Relaxed structures from a DFT study of interstitial N in a stack of monoclinic HfO2(010) between Mo(110) electrodes

They can include metastable forms and reference structures, such as a clean host or a free molecule. Learned potentials proposed many of the starting structures, and made any amorphous part.

A periodic cell (Hf56Mo75NO112), relaxed in r2SCAN:
244
Lattice="10.59 0 0 -1.6816 10.0883 0 0.6864 0.2743 29.7696" pbc="T T T"
Mo 1.26 3.584 0.026
Mo 6.832 7.607 0.014
Mo 9.161 2.882 0.058
Mo 1.428 6.296 0.101
Mo 1.712 8.885 0.057
Mo 9.021 0.191 0.157
Mo 6.7 4.993 0.164
Mo 4.985 0.565 2.129
Mo 2.767 5.276 2.14
Mo 3.046 7.969 2.146
Mo 7.637 1.219 2.162
Mo -0.179 1.899 2.23
Mo 2.49 2.582 2.182
Mo 5.196 3.24 2.151
Mo 7.944 3.945 2.175
Mo -0.001 4.583 2.196
Mo 5.424 5.921 2.178
Mo 8.186 6.661 2.196
Mo 0.282 7.245 2.189
Mo 5.729 8.629 2.162
Mo 8.469 9.325 2.198
Mo 0.573 9.98 2.169
Mo 8.882 0.212 4.412
Mo 1.027 0.895 4.388
Mo 3.736 1.572 4.37
Mo 6.443 2.253 4.362
Mo 9.139 2.903 4.409
Mo 1.28 3.586 4.372
Mo 3.978 4.262 4.371
Mo 6.685 4.934 4.389
Mo 9.405 5.594 4.415
Mo 1.526 6.261 4.376
Mo 4.251 6.951 4.38
Mo 6.96 7.614 4.368
Mo -0.916 8.3 4.41
Mo 1.795 8.958 4.35
Mo 4.5 9.643 4.387
Mo 4.963 0.534 6.544
Mo 2.998 7.948 6.53
Mo 7.675 1.214 6.613
Mo 10.385 1.899 6.593
Mo 2.541 2.583 6.577
Mo 5.227 3.251 6.597
Mo 7.926 3.913 6.63
Mo 0.046 4.595 6.599
Mo 2.739 5.256 6.563
Mo 5.489 5.957 6.619
Mo 8.162 6.584 6.638
Mo 0.326 7.298 6.595
Mo 8.438 9.278 6.618
Mo 0.571 10.002 6.594
Mo 5.723 8.624 6.659
Mo 3.987 6.937 8.645
Mo 1.152 0.853 8.713
Mo 6.363 2.216 8.691
Mo 9.193 2.863 8.734
Mo 1.384 3.495 8.739
Mo 9.503 5.587 8.735
Mo 1.862 8.971 8.709
Mo 8.92 0.238 8.77
Mo 3.859 1.625 8.845
Mo 3.937 4.313 8.8
Mo -0.94 8.266 8.778
Mo 6.468 5.018 8.886
Mo 1.415 6.153 8.916
Mo 7.069 7.601 8.912
Mo 4.582 9.634 8.855
N 6.196 9.12 10.163
O 3.422 8.455 10.272
O 0.424 9.195 10.312
O 6.81 3.472 10.375
O 9.408 4.221 10.369
O 9.004 1.526 10.542
O 6.732 6.26 10.668
O 3.554 1.47 10.842
O 1.423 6.461 10.958
Hf 5.076 7.49 11.234
Hf 0.011 2.64 11.314
Hf 5.214 2.569 11.409
Hf -0.337 7.429 11.382
Hf 2.673 4.972 11.623
Hf 7.902 4.756 11.731
Hf 2.082 9.758 11.725
Hf 7.352 9.903 11.778
O 0.248 0.838 12.253
O 5.524 0.76 12.279
O 4.427 5.914 12.333
O 9.635 5.86 12.428
O 1.333 3.573 12.622
O 3.958 3.496 12.815
O 0.7 8.498 12.826
O 5.981 8.513 12.801
O 8.623 8.485 12.768
O 9.259 3.413 12.863
O 6.585 3.489 12.86
O 3.306 8.481 12.961
O 8.104 0.856 13.245
O 2.868 0.803 13.285
O 7.144 5.891 13.288
O 1.94 5.851 13.396
Hf -0.597 9.884 13.847
Hf 0.133 4.875 13.898
Hf 5.375 4.901 13.903
Hf 4.662 9.854 13.901
Hf 2.744 2.574 14.299
Hf 8.013 2.599 14.342
Hf 7.27 7.634 14.32
Hf 1.985 7.631 14.365
O 6.258 1.541 14.945
O 0.965 1.573 14.873
O 0.123 6.622 14.949
O 5.426 6.644 14.957
O 8.672 9.03 15.321
O 1.508 3.966 15.431
O 4.154 3.983 15.358
O 9.456 3.993 15.364
O 3.383 9.042 15.433
O 6.03 9.027 15.444
O 6.792 3.994 15.475
O 0.718 9.033 15.458
O 3.616 1.579 15.86
O 8.929 1.565 15.851
O 2.801 6.611 15.923
O 8.093 6.606 15.868
Hf 0.111 2.595 16.462
Hf 5.399 2.596 16.484
Hf -0.717 7.646 16.484
Hf 4.583 7.637 16.518
Hf 2.821 4.835 16.921
Hf 8.116 4.847 16.919
Hf 1.998 9.896 16.921
Hf 7.295 9.897 16.907
O 10.758 0.834 17.513
O 9.895 5.884 17.547
O 5.438 0.854 17.564
O 4.604 5.866 17.555
O 1.405 3.456 17.946
O 4.053 3.456 18.048
O 6.7 3.45 17.969
O 9.353 3.45 18.02
O 0.577 8.5 17.962
O 5.866 8.504 17.968
O 8.509 8.506 18.021
O 3.22 8.509 18.07
O 8.091 0.833 18.438
O 2.804 0.837 18.457
O 1.964 5.874 18.465
O 7.244 5.882 18.45
Hf 5.481 4.846 19.084
Hf 0.188 4.852 19.067
Hf -0.65 9.896 19.063
Hf 4.638 9.895 19.083
Hf 2.769 2.59 19.517
Hf 8.071 2.591 19.499
Hf 1.927 7.631 19.52
Hf 7.219 7.634 19.505
O 1.002 1.562 20.117
O 0.156 6.606 20.133
O 5.449 6.602 20.148
O 6.307 1.553 20.156
O 9.489 3.985 20.524
O 8.646 9.019 20.519
O 1.555 3.987 20.634
O 4.202 3.983 20.569
O 6.848 3.982 20.632
O 0.7 9.028 20.634
O 3.354 9.025 20.569
O 5.994 9.016 20.645
O 8.963 1.552 21.012
O 8.095 6.597 21.037
O 3.647 1.569 21.06
O 2.801 6.6 21.069
Hf 0.139 2.605 21.654
Hf 5.437 2.596 21.672
Hf -0.732 7.64 21.658
Hf 4.572 7.621 21.69
Hf 2.861 4.849 22.123
Hf 8.139 4.842 22.096
Hf 1.994 9.885 22.098
Hf 7.285 9.89 22.075
O 5.449 0.843 22.737
O 10.76 0.823 22.68
O 4.641 5.863 22.747
O 9.921 5.864 22.692
O 6.748 3.445 23.139
O 9.382 3.428 23.14
O 1.466 3.475 23.137
O 0.543 8.516 23.144
O 3.188 8.498 23.242
O 5.827 8.489 23.18
O 8.478 8.482 23.176
O 4.108 3.461 23.266
O 8.096 0.792 23.613
O 2.877 0.789 23.691
O 2.018 5.89 23.696
O 7.287 5.876 23.68
Hf 0.206 4.878 24.23
Hf -0.712 9.904 24.242
Hf 5.532 4.83 24.299
Hf 4.588 9.902 24.264
Hf 2.846 2.566 24.687
Hf 8.166 2.558 24.656
Hf 1.847 7.665 24.709
Hf 7.18 7.66 24.689
O 1.072 1.605 25.167
O 0.085 6.648 25.243
O 6.413 1.504 25.362
O 5.404 6.594 25.359
O 9.524 4.002 25.575
O 8.518 9.069 25.648
O 6.934 3.889 25.793
O 4.311 4.034 25.838
O 3.226 9.067 25.776
O 1.619 3.933 25.907
O 0.559 8.987 25.872
O 5.871 8.99 25.892
O 9.247 1.492 26.089
O 3.884 1.674 26.241
O 2.688 6.659 26.334
O 7.991 6.686 26.311
Hf 4.446 7.671 26.807
Hf 0.342 2.557 26.892
Hf 9.736 7.686 26.866
Hf 5.695 2.554 26.991
Hf 8.29 4.832 27.162
Hf 2.968 4.859 27.192
Hf 1.577 10.137 27.228
Hf 7.013 10.051 27.214
O 1.522 1.03 27.601
O 10.049 5.822 27.619
O 7.223 1.318 27.908
O 9.343 3.262 27.929
O 4.543 5.995 28.054
O 6.641 4.099 28.303
O 8.541 9.053 28.303
O 4.98 0.334 28.378
Mo 1.735 1.274 29.631
Mo 4.616 4.468 29.641
Mo 10.103 6.006 29.605
Mo 5.066 9.975 29.552
Mo 7.21 2.477 29.747
Mo 5.02 7.283 29.707
Mo -0.248 8.559 29.695
Mo 4.368 1.868 29.762

A periodic cell (Hf56Mo75NO112), relaxed in r2SCAN:
244
Lattice="10.59 0 0 -1.6816 10.0883 0 0.6864 0.2743 29.7696" pbc="T T T"
Mo 1.277 3.604 0.026
Mo 6.859 7.623 0.012
Mo 9.187 2.902 0.054
Mo 1.464 6.313 0.102
Mo 1.742 8.907 0.056
Mo 9.046 0.21 0.151
Mo 6.726 5.011 0.163
Mo 5.018 0.584 2.13
Mo 5.22 3.26 2.142
Mo 2.793 5.298 2.139
Mo 3.082 7.99 2.145
Mo 7.671 1.236 2.157
Mo -0.144 1.918 2.22
Mo 2.527 2.603 2.184
Mo 7.976 3.961 2.173
Mo 0.035 4.598 2.187
Mo 5.455 5.939 2.174
Mo 8.223 6.681 2.185
Mo 0.317 7.267 2.186
Mo 5.761 8.648 2.156
Mo 8.5 9.344 2.19
Mo 0.607 9.994 2.171
Mo 8.926 0.239 4.4
Mo 1.06 0.915 4.384
Mo 3.769 1.594 4.366
Mo 6.477 2.264 4.369
Mo 9.176 2.923 4.396
Mo 1.309 3.612 4.36
Mo 4.012 4.279 4.373
Mo 6.722 4.957 4.371
Mo 9.442 5.625 4.41
Mo 1.561 6.289 4.367
Mo 4.283 6.979 4.373
Mo 6.993 7.641 4.364
Mo -0.885 8.319 4.407
Mo 1.832 8.988 4.363
Mo 4.535 9.662 4.387
Mo 3.041 7.98 6.533
Mo 5.006 0.579 6.601
Mo 7.69 1.217 6.603
Mo -0.152 1.923 6.577
Mo 2.561 2.601 6.56
Mo 5.276 3.273 6.579
Mo 7.958 3.941 6.593
Mo 0.09 4.626 6.589
Mo 2.777 5.282 6.562
Mo 5.52 5.975 6.594
Mo 8.211 6.597 6.619
Mo 0.363 7.323 6.601
Mo 5.775 8.632 6.638
Mo 8.485 9.303 6.609
Mo 0.604 10.019 6.591
Mo 4.02 6.975 8.637
Mo 3.745 1.682 8.74
Mo 6.539 2.299 8.732
Mo 9.19 2.871 8.67
Mo 1.425 3.548 8.733
Mo 9.541 5.593 8.728
Mo -0.865 8.287 8.741
Mo 1.872 8.953 8.716
Mo 9.045 0.288 8.799
Mo 1.093 0.919 8.8
Mo 3.976 4.32 8.785
Mo 6.509 5.059 8.848
Mo 1.445 6.16 8.948
Mo 7.081 7.638 8.856
Mo 4.606 9.656 8.892
N 6.303 9.117 10.128
O 6.236 1.073 10.31
O 3.467 8.47 10.285
O 0.445 9.193 10.332
O 6.745 3.637 10.403
O 9.361 4.147 10.373
O 6.804 6.293 10.637
O 3.623 1.383 10.743
O 1.45 6.479 10.979
Hf 5.131 7.444 11.185
Hf 0.005 2.667 11.256
Hf 5.241 2.501 11.394
Hf -0.322 7.413 11.364
Hf 2.679 4.952 11.629
Hf 7.888 4.74 11.77
Hf 2.028 9.778 11.834
Hf 7.309 9.853 11.817
O 10.641 0.91 12.313
O 4.431 5.907 12.311
O 9.631 5.856 12.419
O 1.291 3.572 12.581
O 5.212 0.87 12.677
O 3.911 3.495 12.825
O 5.922 8.494 12.802
O 8.571 8.477 12.756
O 9.225 3.404 12.861
O 6.559 3.462 12.885
O 0.633 8.485 12.86
O 3.239 8.468 12.991
O 7.966 0.884 13.147
O 2.665 0.836 13.204
O 7.101 5.884 13.284
O 1.923 5.824 13.406
Hf -0.685 9.884 13.848
Hf 0.108 4.854 13.893
Hf 5.334 4.871 13.897
Hf 4.605 9.836 13.933
Hf 2.718 2.563 14.304
Hf 7.216 7.607 14.341
Hf 7.983 2.579 14.354
Hf 1.942 7.602 14.383
O 0.947 1.551 14.915
O 0.091 6.594 14.958
O 5.388 6.618 14.966
O 6.325 1.487 15.075
O 8.626 9.006 15.326
O 1.491 3.945 15.421
O 4.135 3.963 15.375
O 9.433 3.974 15.368
O 6.771 3.982 15.476
O 0.671 9.027 15.457
O 3.346 9.017 15.463
O 6.003 8.996 15.462
O 3.624 1.536 15.81
O 8.945 1.524 15.816
O 2.77 6.59 15.937
O 8.063 6.586 15.869
Hf 0.085 2.58 16.466
Hf 5.382 2.578 16.496
Hf -0.748 7.634 16.486
Hf 4.553 7.617 16.533
Hf 2.797 4.815 16.929
Hf 8.089 4.83 16.925
Hf 1.964 9.878 16.927
Hf 7.264 9.884 16.916
O 10.714 0.826 17.538
O 5.374 0.85 17.609
O 4.575 5.85 17.569
O 9.867 5.873 17.553
O 1.379 3.447 17.947
O 6.674 3.44 17.977
O 9.323 3.437 18.024
O 0.548 8.486 17.965
O 5.834 8.492 17.983
O 8.479 8.491 18.023
O 4.024 3.441 18.059
O 3.19 8.493 18.08
O 2.757 0.837 18.44
O 8.048 0.833 18.425
O 1.94 5.861 18.472
O 7.217 5.871 18.453
Hf 0.164 4.843 19.069
Hf 5.458 4.834 19.093
Hf -0.676 9.886 19.066
Hf 4.608 9.886 19.091
Hf 2.747 2.578 19.524
Hf 8.049 2.581 19.507
Hf 1.905 7.616 19.528
Hf 7.196 7.622 19.512
O 0.988 1.549 20.13
O 0.135 6.596 20.138
O 6.297 1.541 20.175
O 5.43 6.591 20.157
O 9.471 3.976 20.528
O 8.626 9.008 20.523
O 1.538 3.978 20.637
O 4.184 3.974 20.58
O 6.831 3.973 20.638
O 0.683 9.019 20.637
O 3.335 9.015 20.578
O 5.977 9.007 20.653
O 8.953 1.539 21.008
O 8.078 6.588 21.042
O 3.637 1.555 21.055
O 2.785 6.592 21.075
Hf 0.124 2.599 21.659
Hf 5.423 2.59 21.68
Hf 4.557 7.615 21.698
Hf 9.842 7.635 21.662
Hf 2.848 4.84 22.127
Hf 8.125 4.835 22.1
Hf 1.98 9.876 22.102
Hf 7.271 9.882 22.079
O 5.431 0.84 22.747
O 10.743 0.818 22.687
O 9.908 5.858 22.695
O 4.628 5.857 22.755
O 6.736 3.441 23.145
O 9.37 3.422 23.143
O 1.453 3.472 23.141
O 0.532 8.511 23.147
O 3.177 8.493 23.248
O 5.815 8.485 23.186
O 8.467 8.476 23.179
O 4.097 3.456 23.271
O 8.082 0.791 23.613
O 2.863 0.787 23.689
O 2.009 5.886 23.702
O 7.278 5.872 23.687
Hf 0.198 4.877 24.231
Hf -0.72 9.902 24.243
Hf 5.523 4.829 24.304
Hf 4.579 9.901 24.268
Hf 2.84 2.562 24.692
Hf 8.16 2.555 24.661
Hf 1.84 7.66 24.714
Hf 7.172 7.657 24.693
O 1.068 1.601 25.172
O 0.077 6.649 25.241
O 6.41 1.5 25.37
O 5.397 6.595 25.363
O 9.52 4.003 25.576
O 8.512 9.07 25.649
O 6.933 3.886 25.801
O 4.312 4.034 25.844
O 3.219 9.069 25.782
O 1.619 3.93 25.913
O 0.556 8.988 25.875
O 5.868 8.991 25.895
O 9.247 1.493 26.088
O 3.885 1.674 26.238
O 2.685 6.66 26.339
O 7.987 6.689 26.317
Hf 4.443 7.676 26.812
Hf 0.343 2.555 26.895
Hf 9.735 7.691 26.867
Hf 5.695 2.553 26.998
Hf 8.294 4.836 27.161
Hf 2.972 4.86 27.198
Hf 1.585 10.137 27.228
Hf 7.019 10.05 27.213
O 1.535 1.039 27.608
O 10.056 5.826 27.614
O 7.241 1.334 27.91
O 9.348 3.268 27.93
O 4.547 6.007 28.057
O 6.644 4.115 28.312
O 8.561 9.066 28.297
O 4.996 0.36 28.368
Mo 5.089 9.994 29.549
Mo 1.763 1.291 29.638
Mo 4.654 4.476 29.634
Mo 10.128 6.027 29.596
Mo 7.24 2.493 29.747
Mo 5.038 7.3 29.711
Mo -0.22 8.571 29.686
Mo 4.384 1.885 29.759
